Relaxed structures from a DFT study of MoOCl4 adsorbed on bare Rh(111)

They can include metastable forms and reference structures, such as a clean host or a free molecule. Learned potentials proposed many of the starting structures, and made any amorphous part.

A slab (Cl4MoORh64), relaxed in r2SCAN+rVV10 with the first 32 atoms held:
70
Lattice="10.7142 0 0 -5.3571 9.2788 0 0 0 27" pbc="T T F"
Rh 0 1.546 5
Rh 2.679 1.546 5
Rh 5.357 1.546 5
Rh 8.036 1.546 5
Rh -1.339 3.866 5
Rh 1.339 3.866 5
Rh 4.018 3.866 5
Rh 6.696 3.866 5
Rh -2.679 6.186 5
Rh 0 6.186 5
Rh 2.679 6.186 5
Rh 5.357 6.186 5
Rh -4.018 8.506 5
Rh -1.339 8.506 5
Rh 1.339 8.506 5
Rh 4.018 8.506 5
Rh 1.339 0.773 7.187
Rh 4.018 0.773 7.187
Rh 6.696 0.773 7.187
Rh 9.375 0.773 7.187
Rh 0 3.093 7.187
Rh 2.679 3.093 7.187
Rh 5.357 3.093 7.187
Rh 8.036 3.093 7.187
Rh -1.339 5.413 7.187
Rh 1.339 5.413 7.187
Rh 4.018 5.413 7.187
Rh 6.696 5.413 7.187
Rh -2.679 7.732 7.187
Rh 0 7.732 7.187
Rh 2.679 7.732 7.187
Rh 5.357 7.732 7.187
Rh -0.002 0.018 9.338
Rh 2.674 0.02 9.339
Rh 5.359 0.002 9.334
Rh 8.029 0.005 9.337
Rh -1.34 2.327 9.32
Rh 4.01 2.328 9.318
Rh -2.673 4.635 9.336
Rh 5.347 4.633 9.335
Rh -4.023 6.967 9.327
Rh -1.347 6.972 9.319
Rh 4.017 6.97 9.321
Rh 1.338 2.322 9.367
Rh 6.693 2.305 9.351
Rh -0.009 4.657 9.356
Rh 2.683 4.657 9.355
Rh 1.334 6.949 9.379
Rh 0.005 1.546 11.537
Rh 2.662 1.547 11.524
Rh 5.359 1.532 11.531
Rh 8.023 1.534 11.526
Rh -1.379 3.866 11.527
Rh 1.333 3.883 11.515
Rh 4.04 3.86 11.535
Rh 6.688 3.898 11.459
Rh -2.712 6.201 11.469
Rh 5.372 6.196 11.467
Rh -4.025 8.506 11.48
Rh -1.35 8.494 11.461
Rh 1.332 8.53 11.474
Rh 4.02 8.488 11.458
Rh -0.066 6.197 11.642
Rh 2.723 6.19 11.628
Cl 4.064 2.243 13.404
Cl 9.333 2.246 13.401
Mo 1.329 5.111 13.637
Cl -0.501 6.503 14.065
Cl 3.147 6.524 14.053
O 1.338 3.744 14.61

A slab (Cl4MoORh64), relaxed in r2SCAN+rVV10 with the first 32 atoms held:
70
Lattice="10.7142 0 0 -5.3571 9.2788 0 0 0 27" pbc="T T F"
Rh 0 1.546 5
Rh 2.679 1.546 5
Rh 5.357 1.546 5
Rh 8.036 1.546 5
Rh -1.339 3.866 5
Rh 1.339 3.866 5
Rh 4.018 3.866 5
Rh 6.696 3.866 5
Rh -2.679 6.186 5
Rh 0 6.186 5
Rh 2.679 6.186 5
Rh 5.357 6.186 5
Rh -4.018 8.506 5
Rh -1.339 8.506 5
Rh 1.339 8.506 5
Rh 4.018 8.506 5
Rh 1.339 0.773 7.187
Rh 4.018 0.773 7.187
Rh 6.696 0.773 7.187
Rh 9.375 0.773 7.187
Rh 0 3.093 7.187
Rh 2.679 3.093 7.187
Rh 5.357 3.093 7.187
Rh 8.036 3.093 7.187
Rh -1.339 5.413 7.187
Rh 1.339 5.413 7.187
Rh 4.018 5.413 7.187
Rh 6.696 5.413 7.187
Rh -2.679 7.732 7.187
Rh 0 7.732 7.187
Rh 2.679 7.732 7.187
Rh 5.357 7.732 7.187
Rh 0.004 0.011 9.338
Rh 5.355 0.007 9.32
Rh -1.33 2.325 9.332
Rh 4.008 2.321 9.337
Rh 6.697 2.32 9.326
Rh -2.677 4.635 9.327
Rh 2.677 4.636 9.34
Rh -1.347 6.959 9.328
Rh 1.338 6.957 9.318
Rh 4.015 6.964 9.328
Rh 6.689 6.969 9.325
Rh 2.655 0.002 9.371
Rh 8.059 0.013 9.383
Rh 1.353 2.333 9.375
Rh -0.013 4.621 9.371
Rh 5.369 4.646 9.376
Rh 5.354 1.532 11.471
Rh 8.027 1.518 11.524
Rh 0 1.55 11.516
Rh -1.342 3.895 11.528
Rh 4.022 3.876 11.469
Rh 6.652 3.886 11.514
Rh -2.655 6.207 11.474
Rh -0.012 6.224 11.474
Rh 2.653 6.198 11.469
Rh 5.347 6.154 11.515
Rh -3.992 8.501 11.521
Rh -1.312 8.484 11.476
Rh 1.331 8.506 11.48
Rh 3.979 8.527 11.532
Rh 2.744 1.508 11.623
Rh 1.332 3.938 11.617
Cl 7.945 3.114 13.362
Cl 5.318 7.673 13.362
Mo 0.988 2.141 13.613
Cl 1.355 4.416 14.047
Cl 3.114 1.273 14.063
O -0.167 1.511 14.654

A slab (Cl4MoORh64), relaxed in r2SCAN+rVV10 with the first 32 atoms held:
70
Lattice="10.7142 0 0 -5.3571 9.2788 0 0 0 27" pbc="T T F"
Rh 0 1.546 5
Rh 2.679 1.546 5
Rh 5.357 1.546 5
Rh 8.036 1.546 5
Rh -1.339 3.866 5
Rh 1.339 3.866 5
Rh 4.018 3.866 5
Rh 6.696 3.866 5
Rh -2.679 6.186 5
Rh 0 6.186 5
Rh 2.679 6.186 5
Rh 5.357 6.186 5
Rh -4.018 8.506 5
Rh -1.339 8.506 5
Rh 1.339 8.506 5
Rh 4.018 8.506 5
Rh 1.339 0.773 7.187
Rh 4.018 0.773 7.187
Rh 6.696 0.773 7.187
Rh 9.375 0.773 7.187
Rh 0 3.093 7.187
Rh 2.679 3.093 7.187
Rh 5.357 3.093 7.187
Rh 8.036 3.093 7.187
Rh -1.339 5.413 7.187
Rh 1.339 5.413 7.187
Rh 4.018 5.413 7.187
Rh 6.696 5.413 7.187
Rh -2.679 7.732 7.187
Rh 0 7.732 7.187
Rh 2.679 7.732 7.187
Rh 5.357 7.732 7.187
Rh 1.334 2.316 9.328
Rh 4.018 2.318 9.318
Rh 6.694 2.326 9.329
Rh 9.367 2.329 9.323
Rh -2.676 4.65 9.334
Rh 2.679 4.646 9.32
Rh -4.011 6.966 9.335
Rh 4.021 6.962 9.325
Rh -0.006 9.272 9.342
Rh 5.356 9.275 9.325
Rh 8.043 0.007 9.372
Rh -0.022 4.64 9.363
Rh 5.382 4.654 9.383
Rh -1.35 6.973 9.374
Rh 1.318 6.953 9.35
Rh -2.693 9.261 9.373
Rh 8.023 1.517 11.512
Rh 0.023 1.571 11.474
Rh 2.668 1.588 11.476
Rh 5.331 1.56 11.469
Rh -1.305 3.857 11.505
Rh 1.37 3.851 11.473
Rh 4.01 3.869 11.48
Rh 6.663 3.89 11.537
Rh 2.676 6.17 11.473
Rh 5.346 6.161 11.533
Rh -4.027 8.543 11.526
Rh 1.346 8.51 11.469
Rh 3.969 8.53 11.508
Rh -2.696 6.177 11.596
Rh 0.085 6.156 11.559
Rh -1.34 8.571 11.636
Cl 8.012 3.031 13.366
Cl 5.247 7.783 13.358
Mo -1.695 6.808 13.581
O -0.183 5.957 13.661
Cl -1.378 9.1 14.015
Cl -3.054 6.272 15.323

A slab (Cl4MoORh64), relaxed in r2SCAN+rVV10 with the first 32 atoms held:
70
Lattice="10.7142 0 0 -5.3571 9.2788 0 0 0 27" pbc="T T F"
Rh 0 1.546 5
Rh 2.679 1.546 5
Rh 5.357 1.546 5
Rh 8.036 1.546 5
Rh -1.339 3.866 5
Rh 1.339 3.866 5
Rh 4.018 3.866 5
Rh 6.696 3.866 5
Rh -2.679 6.186 5
Rh 0 6.186 5
Rh 2.679 6.186 5
Rh 5.357 6.186 5
Rh -4.018 8.506 5
Rh -1.339 8.506 5
Rh 1.339 8.506 5
Rh 4.018 8.506 5
Rh 1.339 0.773 7.187
Rh 4.018 0.773 7.187
Rh 6.696 0.773 7.187
Rh 9.375 0.773 7.187
Rh 0 3.093 7.187
Rh 2.679 3.093 7.187
Rh 5.357 3.093 7.187
Rh 8.036 3.093 7.187
Rh -1.339 5.413 7.187
Rh 1.339 5.413 7.187
Rh 4.018 5.413 7.187
Rh 6.696 5.413 7.187
Rh -2.679 7.732 7.187
Rh 0 7.732 7.187
Rh 2.679 7.732 7.187
Rh 5.357 7.732 7.187
Rh 0.001 0.007 9.328
Rh 2.681 0.004 9.34
Rh 8.016 0.004 9.345
Rh -1.338 2.337 9.338
Rh 4.016 2.319 9.325
Rh 6.689 2.325 9.339
Rh -2.683 4.646 9.32
Rh -0.012 4.636 9.343
Rh 2.667 4.649 9.33
Rh 5.358 4.635 9.339
Rh -4.009 6.961 9.339
Rh 1.328 6.962 9.328
Rh 1.341 2.348 9.367
Rh 4.001 6.948 9.351
Rh -1.349 6.966 9.358
Rh -0.012 9.265 9.373
Rh 8.052 1.534 11.463
Rh 0.001 1.554 11.485
Rh 2.675 1.556 11.482
Rh 5.346 1.573 11.476
Rh 4.025 3.845 11.476
Rh -1.349 3.856 11.538
Rh 1.341 3.879 11.545
Rh 6.664 3.859 11.523
Rh -2.73 6.188 11.533
Rh -0.034 6.178 11.501
Rh 2.732 6.183 11.514
Rh 5.341 6.213 11.469
Rh -4.042 8.525 11.48
Rh 4.042 8.525 11.471
Rh 1.398 8.558 11.545
Rh -1.366 8.524 11.673
Cl 7.953 4.54 13.393
Cl 1.861 5.269 13.584
O 1.339 8.289 13.639
Mo -0.009 7.205 13.653
Cl -1.752 8.776 14.001
Cl -0.634 6.069 15.545

A slab (Cl4MoORh64), relaxed in rev-vdW-DF2 with the first 32 atoms held:
70
Lattice="10.7806 0 0 -5.3903 9.3363 0 0 0 27.1674" pbc="T T F"
Rh 0 1.556 5.031
Rh 2.696 1.556 5.031
Rh 5.39 1.556 5.031
Rh 8.086 1.556 5.031
Rh -1.347 3.89 5.031
Rh 1.347 3.89 5.031
Rh 4.043 3.89 5.031
Rh 6.737 3.89 5.031
Rh -2.696 6.224 5.031
Rh 0 6.224 5.031
Rh 2.696 6.224 5.031
Rh 5.39 6.224 5.031
Rh -4.043 8.559 5.031
Rh -1.347 8.559 5.031
Rh 1.347 8.559 5.031
Rh 4.043 8.559 5.031
Rh 1.347 0.778 7.232
Rh 4.043 0.778 7.232
Rh 6.737 0.778 7.232
Rh 9.433 0.778 7.232
Rh 0 3.112 7.232
Rh 2.696 3.112 7.232
Rh 5.39 3.112 7.232
Rh 8.086 3.112 7.232
Rh -1.347 5.447 7.232
Rh 1.347 5.447 7.232
Rh 4.043 5.447 7.232
Rh 6.738 5.447 7.232
Rh -2.696 7.78 7.232
Rh 0 7.78 7.232
Rh 2.696 7.78 7.232
Rh 5.39 7.78 7.232
Rh 2.694 0 9.393
Rh 10.768 0.007 9.385
Rh 4.037 2.332 9.389
Rh 6.733 2.337 9.389
Rh -1.36 2.356 9.416
Rh 1.338 2.361 9.417
Rh -2.69 4.689 9.437
Rh -0.008 4.665 9.393
Rh 2.684 4.674 9.391
Rh 5.389 4.673 9.389
Rh -1.346 7.001 9.385
Rh 1.346 7.01 9.393
Rh 4.015 6.997 9.418
Rh 6.737 7.002 9.393
Rh -0.015 9.321 9.436
Rh 2.67 9.335 9.416
Rh 8.079 1.559 11.548
Rh 4.074 3.871 11.542
Rh 0.002 6.223 11.541
Rh -4.097 8.589 11.535
Rh -0.008 1.547 11.554
Rh 2.688 1.556 11.553
Rh 5.376 1.577 11.556
Rh -1.365 3.886 11.639
Rh 1.372 3.865 11.604
Rh 6.712 3.89 11.556
Rh -2.72 6.24 11.605
Rh 2.729 6.214 11.604
Rh 5.386 6.229 11.553
Rh -1.375 8.57 11.603
Rh 1.341 8.574 11.638
Rh 4.046 8.569 11.554
Cl 1.975 5.077 13.681
Cl -2.185 7.461 13.754
Cl -1.33 4.147 13.986
Cl 1.106 8.399 13.981
Mo -0.128 6.279 14.184
O 0.105 6.167 15.853

A slab (Cl4MoORh64), relaxed in vdW-DF2 with the first 32 atoms held:
70
Lattice="11.1738 0 0 -5.5869 9.6768 0 0 0 28.1583" pbc="T T F"
Rh 0 1.612 5.215
Rh 2.794 1.612 5.215
Rh 5.587 1.612 5.215
Rh 8.381 1.612 5.215
Rh -1.396 4.032 5.215
Rh 1.396 4.032 5.215
Rh 4.19 4.032 5.215
Rh 6.983 4.032 5.215
Rh -2.794 6.451 5.215
Rh 0 6.451 5.215
Rh 2.794 6.451 5.215
Rh 5.587 6.451 5.215
Rh -4.19 8.871 5.215
Rh -1.396 8.871 5.215
Rh 1.396 8.871 5.215
Rh 4.19 8.871 5.215
Rh 1.396 0.806 7.495
Rh 4.19 0.806 7.495
Rh 6.983 0.806 7.495
Rh 9.777 0.806 7.495
Rh 0 3.226 7.495
Rh 2.794 3.226 7.495
Rh 5.587 3.226 7.495
Rh 8.381 3.226 7.495
Rh -1.396 5.645 7.495
Rh 1.396 5.645 7.495
Rh 4.19 5.645 7.495
Rh 6.983 5.645 7.495
Rh -2.794 8.064 7.495
Rh 0 8.064 7.495
Rh 2.794 8.064 7.495
Rh 5.587 8.064 7.495
Rh 2.793 0 9.72
Rh 11.157 0.004 9.723
Rh 4.187 2.42 9.723
Rh 6.985 2.424 9.727
Rh -0.012 4.842 9.743
Rh 2.784 4.843 9.728
Rh 5.593 4.844 9.725
Rh -4.187 7.255 9.741
Rh -1.396 7.252 9.721
Rh 1.394 7.259 9.728
Rh -0.002 9.669 9.749
Rh 9.763 2.435 9.752
Rh 1.384 2.451 9.758
Rh -2.783 4.855 9.792
Rh 4.162 7.248 9.762
Rh 2.758 9.666 9.775
Rh -0.019 6.464 11.928
Rh -0.002 1.591 11.968
Rh 2.791 1.609 11.967
Rh 5.576 1.638 11.969
Rh 8.371 1.608 11.969
Rh 1.433 4.001 12.011
Rh 4.229 4.013 11.953
Rh 6.961 4.033 11.976
Rh 2.834 6.445 12.014
Rh 5.585 6.458 11.973
Rh -4.225 8.899 11.954
Rh -1.428 8.914 11.957
Rh 4.194 8.878 11.979
Rh -1.406 4.017 12.076
Rh -2.811 6.485 12.06
Rh 1.377 8.878 12.088
Cl 1.985 5.265 14.289
Cl -2.467 7.173 14.506
Cl 0.783 8.556 14.509
Cl -1.227 4.018 14.564
Mo -0.211 6.262 14.939
O -0.034 6.297 16.619

A slab (Cl4MoORh64), relaxed in rev-vdW-DF2 with the first 32 atoms held:
70
Lattice="10.7806 0 0 -5.3903 9.3363 0 0 0 27.1674" pbc="T T F"
Rh 0 1.556 5.031
Rh 2.696 1.556 5.031
Rh 5.39 1.556 5.031
Rh 8.086 1.556 5.031
Rh -1.347 3.89 5.031
Rh 1.347 3.89 5.031
Rh 4.043 3.89 5.031
Rh 6.737 3.89 5.031
Rh -2.696 6.224 5.031
Rh 0 6.224 5.031
Rh 2.696 6.224 5.031
Rh 5.39 6.224 5.031
Rh -4.043 8.559 5.031
Rh -1.347 8.559 5.031
Rh 1.347 8.559 5.031
Rh 4.043 8.559 5.031
Rh 1.347 0.778 7.232
Rh 4.043 0.778 7.232
Rh 6.737 0.778 7.232
Rh 9.433 0.778 7.232
Rh 0 3.112 7.232
Rh 2.696 3.112 7.232
Rh 5.39 3.112 7.232
Rh 8.086 3.112 7.232
Rh -1.347 5.447 7.232
Rh 1.347 5.447 7.232
Rh 4.043 5.447 7.232
Rh 6.738 5.447 7.232
Rh -2.696 7.78 7.232
Rh 0 7.78 7.232
Rh 2.696 7.78 7.232
Rh 5.39 7.78 7.232
Rh 8.093 0.008 9.427
Rh 1.342 2.332 9.386
Rh 4.041 2.333 9.378
Rh 6.735 2.34 9.39
Rh 9.425 2.343 9.386
Rh -2.693 4.678 9.394
Rh -0.021 4.67 9.422
Rh 2.694 4.674 9.381
Rh 5.413 4.682 9.439
Rh -4.038 7.009 9.396
Rh -1.358 7.016 9.435
Rh 1.326 6.996 9.409
Rh 4.044 7.005 9.387
Rh -2.708 9.32 9.432
Rh -0.008 9.33 9.402
Rh 5.389 9.333 9.388
Rh 0.022 1.579 11.544
Rh 2.686 1.597 11.547
Rh 5.365 1.57 11.539
Rh 1.377 3.875 11.544
Rh 2.692 6.208 11.544
Rh 1.353 8.562 11.539
Rh 8.071 1.526 11.581
Rh -1.315 3.882 11.575
Rh 4.034 3.892 11.551
Rh 6.704 3.913 11.604
Rh 0.083 6.196 11.631
Rh 5.379 6.198 11.601
Rh -4.051 8.596 11.596
Rh 3.994 8.582 11.578
Rh -2.713 6.216 11.661
Rh -1.35 8.622 11.702
Cl 8.06 3.05 13.436
Cl 5.282 7.825 13.43
Mo -1.698 6.856 13.666
O -0.182 5.993 13.75
Cl -1.385 9.149 14.099
Cl -3.08 6.309 15.395

A slab (Cl4MoORh64), relaxed in vdW-DF2 with the first 32 atoms held:
70
Lattice="11.1738 0 0 -5.5869 9.6768 0 0 0 28.1583" pbc="T T F"
Rh 0 1.612 5.215
Rh 2.794 1.612 5.215
Rh 5.587 1.612 5.215
Rh 8.381 1.612 5.215
Rh -1.396 4.032 5.215
Rh 1.396 4.032 5.215
Rh 4.19 4.032 5.215
Rh 6.983 4.032 5.215
Rh -2.794 6.451 5.215
Rh 0 6.451 5.215
Rh 2.794 6.451 5.215
Rh 5.587 6.451 5.215
Rh -4.19 8.871 5.215
Rh -1.396 8.871 5.215
Rh 1.396 8.871 5.215
Rh 4.19 8.871 5.215
Rh 1.396 0.806 7.495
Rh 4.19 0.806 7.495
Rh 6.983 0.806 7.495
Rh 9.777 0.806 7.495
Rh 0 3.226 7.495
Rh 2.794 3.226 7.495
Rh 5.587 3.226 7.495
Rh 8.381 3.226 7.495
Rh -1.396 5.645 7.495
Rh 1.396 5.645 7.495
Rh 4.19 5.645 7.495
Rh 6.983 5.645 7.495
Rh -2.794 8.064 7.495
Rh 0 8.064 7.495
Rh 2.794 8.064 7.495
Rh 5.587 8.064 7.495
Rh 1.391 2.417 9.719
Rh 4.192 2.418 9.711
Rh 6.983 2.427 9.727
Rh 9.767 2.429 9.72
Rh 2.796 4.845 9.715
Rh -2.792 4.854 9.736
Rh 1.374 7.25 9.748
Rh -4.181 7.263 9.737
Rh 4.195 7.261 9.724
Rh -0.01 9.669 9.741
Rh 5.585 9.672 9.722
Rh 8.393 0.01 9.78
Rh -0.027 4.839 9.764
Rh 5.621 4.858 9.796
Rh -1.409 7.273 9.781
Rh -2.81 9.653 9.778
Rh 5.554 1.623 11.95
Rh 0.027 1.642 11.953
Rh 8.364 1.572 12.004
Rh 2.787 1.659 11.962
Rh -1.351 4.025 11.983
Rh 1.433 4.012 11.96
Rh 4.181 4.031 11.971
Rh 6.945 4.063 12.035
Rh 0.1 6.421 12.048
Rh 2.794 6.431 11.956
Rh 5.579 6.417 12.029
Rh -4.195 8.922 12.006
Rh 1.398 8.872 11.956
Rh 4.131 8.899 12.002
Rh -2.799 6.45 12.131
Rh -1.403 8.941 12.149
Cl 8.321 3.13 13.963
Cl 5.436 8.127 13.96
O -0.257 6.235 14.249
Mo -1.79 7.101 14.195
Cl -1.471 9.41 14.747
Cl -3.225 6.462 15.899
